Relaxed structures from a DFT study of interstitial Cu in SiO2 (P3221)

They can include metastable forms and reference structures, such as a clean host or a free molecule. Learned potentials proposed many of the starting structures, and made any amorphous part.

A periodic cell (CuO96Si48, net moment 1 μB), relaxed in HSE06:
145
Lattice="-12.2981 4.2602 0 -2.4596 -12.7805 0 7.3788 4.2602 10.8321" pbc="T T T"
Si -13.417 -6.293 0.027
Si -6.076 -1.942 0.015
Si -8.537 2.245 0.038
Si -1.155 -2.049 0.052
O -7.131 -6.279 0.436
O -4.573 -10.266 0.641
O -9.531 -1.763 0.61
O -7.048 2.506 0.607
O -11.976 -6.034 0.69
O -2.17 -6.005 0.716
O -4.65 -1.645 0.692
O -12.008 2.408 0.725
O -4.636 -6.809 1.076
O -12 -2.501 1.137
O -7.093 -2.506 1.131
O -2.137 -11.07 1.162
O -2.208 -2.479 1.187
O -9.527 1.924 1.239
O -4.601 1.882 1.157
O -9.546 -6.683 1.329
Si -6.11 -6.577 1.662
Si -3.588 -10.795 1.804
Si -1.122 -6.504 1.846
Si -8.542 -2.241 1.794
Si -3.658 -2.217 1.826
Si -6.052 2.055 1.822
Si -11.029 -6.438 1.934
Si -10.996 2.012 1.908
O -6.563 -7.924 2.412
O -4.203 -3.604 2.425
O -1.696 0.616 2.428
O -1.64 -7.894 2.477
O -9.091 -3.591 2.46
O -6.577 0.697 2.493
O -11.538 -7.827 2.573
O -11.381 0.609 2.58
O -6.117 -5.358 2.722
O -8.445 -1.066 2.884
O -3.494 -9.686 2.961
O -0.989 -5.394 3.003
O -10.999 -5.276 3.03
O -3.577 -1.115 2.996
O 1.326 -1.085 3.017
O -6.03 3.198 2.953
Si -5.205 -4.276 3.493
Si -7.509 -8.472 3.593
Si -2.587 -8.528 3.614
Si -7.528 0.018 3.622
Si -2.625 0.023 3.606
Si -0.056 -4.287 3.719
Si -10.048 -4.113 3.668
Si -10.025 4.284 3.697
O -3.571 -7.404 4.208
O -8.395 -7.294 4.218
O -6.146 -3.157 4.166
O -1.039 -3.108 4.248
O -3.54 1.186 4.239
O -10.938 -2.962 4.289
O -8.484 1.121 4.303
O 1.325 1.142 4.35
O -4.337 -4.959 4.667
O -1.703 -9.134 4.812
O -9.089 -4.826 4.764
O -6.602 -0.653 4.758
O -1.696 -0.601 4.759
O -9.098 3.613 4.833
O -4.126 3.677 4.752
O 0.795 -4.839 4.956
Si -3.741 -6.285 5.347
Si -8.536 -6.186 5.382
Si -6.09 -2.061 5.354
Si -1.138 -1.973 5.383
Si -3.608 2.301 5.401
Si -8.589 2.226 5.473
Si 1.287 2.288 5.483
Si 1.344 -6.225 5.683
O -9.273 -2.068 5.796
O -4.563 -1.882 5.86
O 0.306 -1.657 6.01
O -7.111 -5.917 6.088
O -2.348 -5.938 6.065
O -7.129 2.457 6.105
O -2.157 2.519 6.062
O 2.751 2.497 6.104
O 0.011 -7.068 6.289
O -4.719 -6.838 6.504
O -7.065 6.02 6.513
O -6.923 -2.539 6.644
O -2.121 -2.474 6.568
O 2.686 -2.514 6.634
O -4.619 1.819 6.555
O 0.293 1.825 6.665
Si -1.283 -6.602 7.076
Si -3.62 -2.252 7.101
Si -6.123 -6.515 7.206
Si -8.451 -2.292 7.16
Si 1.244 -2.098 7.237
Si -6.068 1.998 7.224
Si -1.191 2.004 7.247
Si 3.815 2.022 7.212
O 1.505 -5.542 7.33
O -4.072 -3.627 7.836
O -1.703 0.598 7.838
O -1.907 -7.851 7.869
O -8.948 -3.627 7.928
O -6.469 0.592 7.879
O 3.379 0.647 7.909
O -4.227 4.913 7.856
O 0.512 -3.25 8.09
O -0.962 -5.41 8.208
O -3.658 -1.098 8.225
O 3.948 -5.396 8.296
O 1.371 -0.91 8.296
O -5.919 -5.436 8.4
Si 0.59 -4.825 8.373
O -6.034 3.108 8.39
O 3.923 3.137 8.363
O -1.19 3.077 8.455
Si 2.411 -8.545 9.045
Si -5.011 -4.261 8.983
Si -2.654 -0.069 8.952
Si -7.441 -0.029 9.001
Si 2.385 0.077 9.032
Si -5.092 4.235 9.034
Si -0.265 4.24 9.063
Cu -1.896 -4.13 9.621
O 3.944 -3.129 9.65
O -5.913 -3.178 9.725
O -3.521 1.044 9.71
O 1.479 1.229 9.683
O 1.425 -7.503 9.77
O -6.019 5.328 9.754
O -1.209 5.341 9.774
O 0.914 -4.991 9.958
O -1.729 -0.875 10.006
O -3.919 -4.868 10.07
O -4.1 3.582 10.12
O -6.554 -0.675 10.186
O 3.256 -0.649 10.174
O 5.807 3.593 10.188
O 0.743 3.678 10.187
Si 1.368 -6.289 10.816
Si -1.291 -2.193 10.821
Si 3.804 -2.021 10.814
Si -3.602 2.219 10.814

A periodic cell (CuO96Si48, charge -1), relaxed in HSE06:
145
Lattice="-12.2981 4.2602 0 -2.4596 -12.7805 0 7.3788 4.2602 10.8321" pbc="T T T"
Si -10.99 -1.982 0.045
Si -8.561 2.242 0.019
Si -6.077 -1.917 0.09
O -4.558 -10.267 0.6
O -12.004 -6.092 0.598
O -2.162 -6.02 0.622
O -7.084 2.441 0.614
O -12.015 2.463 0.649
O -7.111 -6.059 0.699
O -9.554 -1.702 0.714
O -4.606 -1.683 0.699
O -4.568 1.747 0.95
O -9.557 -6.915 1.063
O -2.15 -11.072 1.177
O -4.613 -6.7 1.192
O -12.003 -2.469 1.205
O -2.167 -2.514 1.156
O -9.571 1.782 1.178
O -7.079 -2.397 1.253
Si -10.988 -6.622 1.738
Si -5.986 1.932 1.69
Si -3.608 -10.783 1.794
Si -6.067 -6.494 1.843
Si -1.18 -6.499 1.803
Si -3.605 -2.246 1.824
Si -11.016 2.007 1.835
Si -8.529 -2.127 1.892
O -6.334 0.462 2.252
O -11.539 -7.946 2.443
O -4.128 -3.639 2.44
O -1.715 0.644 2.448
O -6.494 -7.872 2.536
O -1.675 -7.883 2.456
O 0.771 -3.649 2.478
O -9.031 -3.505 2.561
O -10.82 -5.448 2.825
O -5.813 3.061 2.818
O -3.543 -9.648 2.939
O -1.151 -5.363 2.956
O -6.036 -5.339 2.969
O -3.493 -1.178 3.021
O 1.306 -1.117 2.963
O -8.429 -0.952 2.986
Si -7.356 0.183 3.497
Si -7.477 -8.584 3.599
Si -2.616 -8.516 3.603
Si -9.957 -4.335 3.575
Si -0.161 -4.286 3.624
Si -5.075 -4.222 3.608
Si -2.582 -0.009 3.641
Si -9.988 4.218 3.646
O -7.935 1.612 3.83
O -8.478 -7.489 4.234
O -3.541 -7.361 4.236
O -5.965 -3.047 4.239
O 1.371 1.156 4.223
O -11.021 -3.34 4.265
O -3.53 1.094 4.319
O -0.995 -3.16 4.393
O 0.763 -5.092 4.712
O -9.042 -4.986 4.726
O -6.498 -0.514 4.697
O -1.711 -9.147 4.774
O -4.163 -4.873 4.771
O -1.602 -0.626 4.757
O -9.109 3.608 4.805
O -4.128 3.591 4.799
Cu 2.419 -3.969 5.269
Si 1.214 -6.495 5.407
Si -8.568 -6.375 5.394
Si -3.642 -6.256 5.403
Si -6.036 -1.89 5.363
Si -8.64 2.101 5.411
Si 1.287 2.244 5.399
Si -1.083 -1.965 5.485
Si -3.633 2.218 5.473
O -7.098 2.402 6.036
O 2.737 2.523 6.038
O -7.124 -6.114 6.058
O -2.203 -5.992 6.078
O -9.638 -1.954 6.063
O -4.596 -1.714 6.067
O 0.337 -1.642 6.139
O -2.173 2.477 6.109
O -4.645 -6.793 6.541
O -7.079 -2.381 6.491
O -7.137 5.944 6.544
O 0.195 -6.915 6.553
O -2.142 -2.441 6.611
O -4.628 1.74 6.637
O 0.291 1.755 6.574
O 2.918 -1.839 7.015
Si -6.091 -6.563 7.208
Si -1.204 -6.508 7.233
Si -8.51 -2.271 7.192
Si -3.608 -2.222 7.235
Si -6.132 1.983 7.208
Si -1.151 1.979 7.249
Si 3.726 2.012 7.205
Si 1.382 -2.04 7.326
O 0.9 -3.522 7.832
O -1.766 -7.834 7.925
O -8.857 -3.693 7.861
O -4.136 -3.612 7.862
O -6.577 0.606 7.932
O -1.668 0.605 7.91
O -4.119 4.85 7.893
O 3.118 0.749 7.956
O -5.988 -5.412 8.331
O 3.79 -5.387 8.326
O -0.968 -5.34 8.305
O 3.894 3.196 8.291
O -3.556 -1.125 8.417
O -6.028 3.112 8.376
O -1.07 3.086 8.42
O 1.122 -1.003 8.567
Si -0.036 -4.19 8.949
Si 2.408 -8.512 8.97
Si -5.064 -4.28 9.002
Si -7.559 -0.02 9.03
Si -5.089 4.23 9.026
Si -2.603 -0.005 9.073
Si 2.225 0.047 9.092
Si -0.196 4.261 9.076
O 1.521 -7.289 9.515
O -1.018 -3.101 9.606
O -6.037 -3.181 9.659
O 3.806 -3.176 9.732
O -3.51 1.143 9.739
O -6.013 5.392 9.657
O -1.183 5.356 9.711
O 1.356 1.193 9.815
O 0.896 -4.817 10.108
O -4.127 -4.905 10.157
O -6.65 -0.699 10.182
O -1.696 -0.649 10.24
O 3.229 -0.63 10.166
O -4.163 3.629 10.205
O 5.696 3.622 10.19
O 0.782 3.697 10.222
Si 1.397 -6.218 10.713
Si -6.095 -2.062 10.82
Si -1.147 -2.048 10.813
Si 3.749 -1.997 10.824
Si 6.215 2.237 10.826
